Relaxed structures: P4/nmm Ta2Se(001) on I-42d CuGaTe2(110)

9 cells of Ta2Se(001) on 2 of CuGaTe2(110), with [120] along [1-11]; the film is strained by +2.8% and −3.0% in the plane and +0.7% along its normal. The learned potential PET-MAD placed the film on the substrate, for up to three pairs of terminations. DFT then relaxed up to 6 Å on each side of the interface, with the rest of the substrate held and the rest of the film rigid, and the same atoms of each slab alone.

The interface (22 Cu, 22 Ga, 36 Se, 72 Ta and 44 Te atoms), relaxed in r2SCAN+rVV10:
196
Lattice="7.338 0 0 2.4839 13.85 0 0 0 56" pbc="T T F"
Te 2.336 6.11 6.891
Te 7.247 13.035 6.891
Te 7.25 2.702 7.173
Te 4.823 9.627 7.173
Ga 6.858 0.208 7.835
Ga 4.431 7.133 7.835
Cu 2.103 3.822 7.865
Cu 7.014 10.747 7.865
Cu 1.431 6.836 9.185
Cu 6.342 13.761 9.185
Te 3.663 2.519 9.337
Te 8.574 9.444 9.337
Ga 6.097 3.525 9.371
Te 6.238 6.148 9.429
Ga 3.67 10.45 9.371
Te 3.81 13.073 9.429
Te 2.49 6.083 11.42
Te 7.401 13.008 11.42
Cu 7.338 0.014 11.479
Te 7.304 2.576 11.535
Ga 2.457 3.441 11.484
Cu 4.911 6.939 11.479
Te 4.877 9.501 11.535
Ga 7.367 10.366 11.484
Ga 3.669 0 13.608
Cu 6.124 3.462 13.608
Te 6.103 6.019 13.559
Ga 1.242 6.925 13.608
Cu 3.697 10.387 13.608
Te 3.676 12.944 13.559
Te 3.704 2.637 13.657
Te 8.615 9.562 13.657
Ga 0 0 15.73
Te 7.373 2.637 15.681
Cu 2.455 3.462 15.73
Ga 4.911 6.925 15.73
Te 4.946 9.562 15.681
Cu 7.366 10.387 15.73
Te 2.434 6.019 15.779
Te 7.345 12.944 15.779
Te 3.648 2.557 17.804
Te 8.559 9.482 17.804
Cu 3.669 0 17.853
Ga 6.124 3.462 17.853
Te 6.16 6.099 17.901
Cu 1.242 6.925 17.853
Ga 3.697 10.387 17.853
Te 3.733 13.024 17.901
Te 2.491 6.099 19.926
Te 7.402 13.024 19.926
Cu 0 0 19.975
Te 7.317 2.557 20.024
Ga 2.455 3.462 19.975
Cu 4.911 6.925 19.975
Te 4.89 9.482 20.024
Ga 7.366 10.387 19.975
Te 6.103 6.019 22.049
Te 3.676 12.944 22.049
Ga 3.669 0 22.097
Te 3.704 2.637 22.146
Cu 6.124 3.462 22.097
Ga 1.242 6.925 22.097
Te 8.615 9.562 22.146
Cu 3.697 10.387 22.097
Ga 0.018 0.015 24.211
Te 7.354 2.65 24.178
Cu 2.447 3.449 24.227
Ga 4.921 6.92 24.22
Te 4.927 9.558 24.163
Cu 7.349 10.376 24.217
Te 2.441 6.016 24.275
Te 7.366 12.942 24.269
Te 3.644 2.477 26.277
Te 8.537 9.408 26.27
Ga 3.646 10.393 26.315
Te 3.787 13.022 26.349
Ga 6.09 3.459 26.363
Te 6.176 6.101 26.39
Cu 1.315 6.817 26.436
Cu 6.271 13.738 26.447
Cu 6.987 0.189 27.905
Ga 2.153 3.791 27.944
Cu 4.505 7.158 27.926
Ga 7.045 10.757 27.908
Te 4.787 9.604 28.538
Te 7.249 2.61 28.568
Te 2.343 6.188 28.689
Te 7.307 13.133 28.704
Se 5.375 1.111 31.88
Se 2.392 2.653 31.851
Se 6.744 4.189 31.895
Se 3.768 5.724 31.916
Se 8.113 7.267 31.888
Se 5.129 8.791 31.914
Se 2.138 10.342 31.86
Se 6.486 11.866 31.914
Se 3.506 13.425 31.859
Ta 3.195 0.345 33.118
Ta 7.558 1.878 33.112
Ta 4.567 3.41 33.119
Ta 1.584 4.953 33.128
Ta 5.943 6.493 33.136
Ta 2.945 8.037 33.129
Ta 7.309 9.568 33.123
Ta 4.306 11.111 33.128
Ta 8.672 12.65 33.118
Ta 5.378 1.105 34.737
Ta 2.392 2.646 34.735
Ta 6.744 4.182 34.743
Ta 8.114 7.261 34.745
Ta 2.139 10.342 34.737
Ta 6.492 11.878 34.748
Ta 3.509 13.419 34.734
Ta 3.76 5.722 34.75
Ta 5.127 8.802 34.751
Ta 3.201 0.337 36.277
Ta 7.554 1.876 36.277
Ta 4.568 3.414 36.277
Ta 1.583 4.953 36.277
Ta 5.936 6.492 36.277
Ta 2.95 8.031 36.277
Ta 7.303 9.57 36.277
Ta 4.318 11.109 36.277
Ta 8.67 12.648 36.277
Ta 5.379 1.106 37.906
Ta 2.394 2.645 37.906
Ta 6.746 4.184 37.906
Ta 3.761 5.723 37.906
Ta 8.114 7.262 37.906
Ta 5.128 8.801 37.906
Ta 2.143 10.339 37.906
Ta 6.496 11.878 37.906
Ta 3.51 13.417 37.906
Se 3.203 0.334 39.134
Se 7.556 1.873 39.134
Se 4.571 3.412 39.134
Se 1.585 4.95 39.134
Se 5.938 6.489 39.134
Se 2.953 8.028 39.134
Se 7.305 9.567 39.134
Se 4.32 11.106 39.134
Se 8.673 12.645 39.134
Se 5.378 1.104 41.935
Se 2.392 2.643 41.935
Se 6.745 4.182 41.935
Se 3.76 5.721 41.935
Se 8.112 7.26 41.935
Se 5.127 8.799 41.935
Se 2.142 10.338 41.935
Se 6.494 11.877 41.935
Se 3.509 13.415 41.935
Ta 3.202 0.337 43.163
Ta 7.555 1.876 43.163
Ta 4.569 3.415 43.163
Ta 1.584 4.954 43.163
Ta 5.937 6.493 43.163
Ta 2.951 8.032 43.163
Ta 7.304 9.571 43.163
Ta 4.319 11.11 43.163
Ta 8.671 12.649 43.163
Ta 5.378 1.107 44.792
Ta 2.392 2.646 44.792
Ta 6.745 4.185 44.792
Ta 3.76 5.724 44.792
Ta 8.112 7.263 44.792
Ta 5.127 8.802 44.792
Ta 2.142 10.341 44.792
Ta 6.494 11.879 44.792
Ta 3.509 13.418 44.792
Ta 3.202 0.337 46.321
Ta 7.555 1.876 46.321
Ta 4.569 3.415 46.321
Ta 1.584 4.954 46.321
Ta 5.936 6.493 46.321
Ta 2.951 8.032 46.321
Ta 7.304 9.57 46.321
Ta 4.318 11.109 46.321
Ta 8.671 12.648 46.321
Ta 5.377 1.103 47.924
Ta 2.392 2.642 47.924
Ta 6.744 4.181 47.924
Ta 3.759 5.719 47.924
Ta 8.112 7.258 47.924
Ta 5.126 8.797 47.924
Ta 2.141 10.336 47.924
Ta 6.494 11.875 47.924
Ta 3.508 13.414 47.924
Se 3.2 0.338 49.145
Se 7.553 1.877 49.145
Se 4.568 3.416 49.145
Se 1.582 4.955 49.145
Se 5.935 6.494 49.145
Se 2.95 8.033 49.145
Se 7.302 9.571 49.145
Se 4.317 11.11 49.145
Se 8.67 12.649 49.145

The strained slab of P4/nmm Ta2Se(001) alone (36 Se and 72 Ta atoms), relaxed in r2SCAN+rVV10:
108
Lattice="7.338 0 0 2.4839 13.85 0 0 0 30.24" pbc="T T F"
Se 5.377 1.108 6.476
Se 2.392 2.647 6.476
Se 6.744 4.186 6.476
Se 3.759 5.725 6.476
Se 8.111 7.263 6.476
Se 5.126 8.802 6.476
Se 2.141 10.341 6.476
Se 6.493 11.88 6.476
Se 3.508 13.419 6.476
Ta 3.201 0.339 7.713
Ta 7.553 1.877 7.713
Ta 4.568 3.416 7.713
Ta 1.583 4.955 7.713
Ta 5.935 6.494 7.713
Ta 2.95 8.033 7.713
Ta 7.303 9.572 7.713
Ta 4.317 11.111 7.713
Ta 8.67 12.65 7.713
Ta 5.377 1.107 9.329
Ta 2.392 2.646 9.329
Ta 6.744 4.185 9.329
Ta 3.759 5.724 9.329
Ta 8.112 7.263 9.329
Ta 5.126 8.802 9.329
Ta 2.141 10.341 9.329
Ta 6.494 11.88 9.329
Ta 3.508 13.418 9.329
Ta 3.201 0.338 10.864
Ta 7.554 1.877 10.864
Ta 4.568 3.416 10.864
Ta 1.583 4.954 10.864
Ta 5.935 6.493 10.864
Ta 2.95 8.032 10.864
Ta 7.303 9.571 10.864
Ta 4.317 11.11 10.864
Ta 8.67 12.649 10.864
Ta 5.379 1.107 12.493
Ta 2.393 2.646 12.493
Ta 6.746 4.185 12.493
Ta 3.761 5.724 12.493
Ta 8.113 7.263 12.493
Ta 5.128 8.802 12.493
Ta 2.143 10.34 12.493
Ta 6.495 11.879 12.493
Ta 3.51 13.418 12.493
Se 3.203 0.335 13.721
Se 7.556 1.874 13.721
Se 4.571 3.413 13.721
Se 1.585 4.952 13.721
Se 5.938 6.49 13.721
Se 2.952 8.029 13.721
Se 7.305 9.568 13.721
Se 4.32 11.107 13.721
Se 8.672 12.646 13.721
Se 5.377 1.105 16.522
Se 2.392 2.644 16.522
Se 6.745 4.183 16.522
Se 3.759 5.722 16.522
Se 8.112 7.261 16.522
Se 5.127 8.8 16.522
Se 2.141 10.339 16.522
Se 6.494 11.878 16.522
Se 3.509 13.416 16.522
Ta 3.202 0.338 17.75
Ta 7.554 1.877 17.75
Ta 4.569 3.416 17.75
Ta 1.584 4.955 17.75
Ta 5.936 6.494 17.75
Ta 2.951 8.033 17.75
Ta 7.304 9.572 17.75
Ta 4.318 11.111 17.75
Ta 8.671 12.65 17.75
Ta 5.377 1.108 19.38
Ta 2.392 2.647 19.38
Ta 6.745 4.186 19.38
Ta 3.759 5.725 19.38
Ta 8.112 7.264 19.38
Ta 5.127 8.803 19.38
Ta 2.141 10.341 19.38
Ta 6.494 11.88 19.38
Ta 3.509 13.419 19.38
Ta 3.202 0.338 20.908
Ta 7.554 1.877 20.908
Ta 4.569 3.416 20.908
Ta 1.583 4.955 20.908
Ta 5.936 6.494 20.908
Ta 2.951 8.033 20.908
Ta 7.303 9.571 20.908
Ta 4.318 11.11 20.908
Ta 8.671 12.649 20.908
Ta 5.377 1.104 22.511
Ta 2.391 2.643 22.511
Ta 6.744 4.182 22.511
Ta 3.759 5.72 22.511
Ta 8.111 7.259 22.511
Ta 5.126 8.798 22.511
Ta 2.141 10.337 22.511
Ta 6.493 11.876 22.511
Ta 3.508 13.415 22.511
Se 3.2 0.339 23.733
Se 7.553 1.878 23.733
Se 4.567 3.417 23.733
Se 1.582 4.956 23.733
Se 5.935 6.495 23.733
Se 2.949 8.034 23.733
Se 7.302 9.572 23.733
Se 4.317 11.111 23.733
Se 8.669 12.65 23.733
